Relaxed structures from a DFT study of atomic O adsorbed on Al-terminated Al3Ti(110)

They can include metastable forms and reference structures, such as a clean host or a free molecule. Learned potentials proposed many of the starting structures, and made any amorphous part.

A slab (Al66OTi18), relaxed in rev-vdW-DF2 with the first 48 atoms held:
85
Lattice="10.842 0 0 -2.7105 12.9145 0 0 0 22.5" pbc="T T F"
Al 1.355 2.152 6
Al 4.066 2.152 6
Al 6.776 2.152 6
Al 9.487 2.152 6
Al -1.355 6.457 6
Al 1.355 6.457 6
Al 4.066 6.457 6
Al 6.776 6.457 6
Al -1.355 10.762 6
Al 1.355 10.762 6
Al 4.066 10.762 6
Al 6.776 10.762 6
Al 0 0 7.355
Ti 2.711 0 7.355
Al 5.421 0 7.355
Ti 8.132 0 7.355
Ti 0 4.305 7.355
Al 2.71 4.305 7.355
Ti 5.421 4.305 7.355
Al 8.132 4.305 7.355
Al 0 8.61 7.355
Ti 2.711 8.61 7.355
Al 5.421 8.61 7.355
Ti 8.131 8.61 7.355
Al 1.355 2.152 8.71
Al 4.066 2.152 8.71
Al 6.776 2.152 8.71
Al 9.487 2.152 8.71
Al -1.355 6.457 8.71
Al 1.355 6.457 8.71
Al 4.066 6.457 8.71
Al 6.776 6.457 8.71
Al -1.355 10.762 8.71
Al 1.355 10.762 8.71
Al 4.066 10.762 8.71
Al 6.776 10.762 8.71
Ti 0 0 10.066
Al 2.711 0 10.066
Ti 5.421 0 10.066
Al 8.132 0 10.066
Al 0 4.305 10.066
Ti 2.71 4.305 10.066
Al 5.421 4.305 10.066
Ti 8.132 4.305 10.066
Ti 0 8.61 10.066
Al 2.711 8.61 10.066
Ti 5.421 8.61 10.066
Al 8.131 8.61 10.066
Al 1.356 2.153 11.411
Al 4.064 2.158 11.41
Al 6.779 2.158 11.409
Al 9.486 2.154 11.411
Al 1.362 6.454 11.405
Al 4.065 6.458 11.412
Al 6.777 6.459 11.412
Al 9.48 6.454 11.405
Al -1.358 10.765 11.412
Al 1.356 10.762 11.409
Al 4.065 10.763 11.407
Al 6.778 10.766 11.408
Ti 8.132 0.008 12.784
Ti 5.422 4.292 12.758
Ti 2.71 8.614 12.783
Ti 8.132 8.611 12.784
Ti 0 12.911 12.793
Al 2.732 4.301 12.923
Al 8.111 4.301 12.92
Ti 0.001 4.385 12.903
Al -0.001 8.659 12.907
Al -0.002 0.01 12.967
Al 5.424 0.002 12.964
Al 5.422 8.621 12.969
Al 4.067 2.145 14.067
Al 6.774 2.145 14.066
Al 1.359 2.152 14.07
Al 9.486 2.151 14.07
Al 4.115 6.425 14.068
Al 6.729 6.426 14.067
Al 1.505 6.551 14.091
Al 9.339 6.551 14.091
Al -1.366 10.78 14.073
Al 1.364 10.777 14.07
Al 4.07 10.769 14.062
Al 6.774 10.772 14.063
O 0.001 5.719 14.586

A slab (Al66OTi18), relaxed in rev-vdW-DF2 with the first 48 atoms held:
85
Lattice="10.842 0 0 -2.7105 12.9145 0 0 0 22.5" pbc="T T F"
Al 1.355 2.152 6
Al 4.066 2.152 6
Al 6.776 2.152 6
Al 9.487 2.152 6
Al -1.355 6.457 6
Al 1.355 6.457 6
Al 4.066 6.457 6
Al 6.776 6.457 6
Al -1.355 10.762 6
Al 1.355 10.762 6
Al 4.066 10.762 6
Al 6.776 10.762 6
Al 0 0 7.355
Ti 2.711 0 7.355
Al 5.421 0 7.355
Ti 8.132 0 7.355
Ti 0 4.305 7.355
Al 2.71 4.305 7.355
Ti 5.421 4.305 7.355
Al 8.132 4.305 7.355
Al 0 8.61 7.355
Ti 2.711 8.61 7.355
Al 5.421 8.61 7.355
Ti 8.131 8.61 7.355
Al 1.355 2.152 8.71
Al 4.066 2.152 8.71
Al 6.776 2.152 8.71
Al 9.487 2.152 8.71
Al -1.355 6.457 8.71
Al 1.355 6.457 8.71
Al 4.066 6.457 8.71
Al 6.776 6.457 8.71
Al -1.355 10.762 8.71
Al 1.355 10.762 8.71
Al 4.066 10.762 8.71
Al 6.776 10.762 8.71
Ti 0 0 10.066
Al 2.711 0 10.066
Ti 5.421 0 10.066
Al 8.132 0 10.066
Al 0 4.305 10.066
Ti 2.71 4.305 10.066
Al 5.421 4.305 10.066
Ti 8.132 4.305 10.066
Ti 0 8.61 10.066
Al 2.711 8.61 10.066
Ti 5.421 8.61 10.066
Al 8.131 8.61 10.066
Al 4.075 2.14 11.44
Al 6.768 2.137 11.439
Al 1.359 2.155 11.405
Al 9.486 2.154 11.406
Al -1.347 6.468 11.412
Al 1.353 6.468 11.407
Al 4.065 6.466 11.4
Al 6.778 6.469 11.404
Al -1.354 10.758 11.403
Al 1.355 10.762 11.399
Al 4.068 10.764 11.398
Al 6.777 10.756 11.401
Ti 5.425 4.381 12.72
Ti -0.024 12.895 12.742
Ti 5.453 12.892 12.742
Ti 0.004 4.308 12.786
Ti 2.712 8.629 12.772
Ti 8.139 8.616 12.777
Al 5.426 8.625 12.947
Al 2.713 4.371 12.956
Al 8.137 4.374 12.958
Al 0.005 8.614 12.956
Al -2.705 12.9 12.956
Al 5.424 0.068 13.31
Al 1.352 10.772 14.047
Al 4.075 10.774 14.05
Al 1.342 2.139 14.054
Al 9.511 2.136 14.056
Al 3.984 2.245 14.097
Al 6.871 2.244 14.092
Al -1.343 6.481 14.072
Al 1.353 6.484 14.068
Al 4.07 6.493 14.058
Al 6.783 6.485 14.064
Al -1.351 10.756 14.053
Al 6.789 10.761 14.054
O 5.429 1.383 14.765
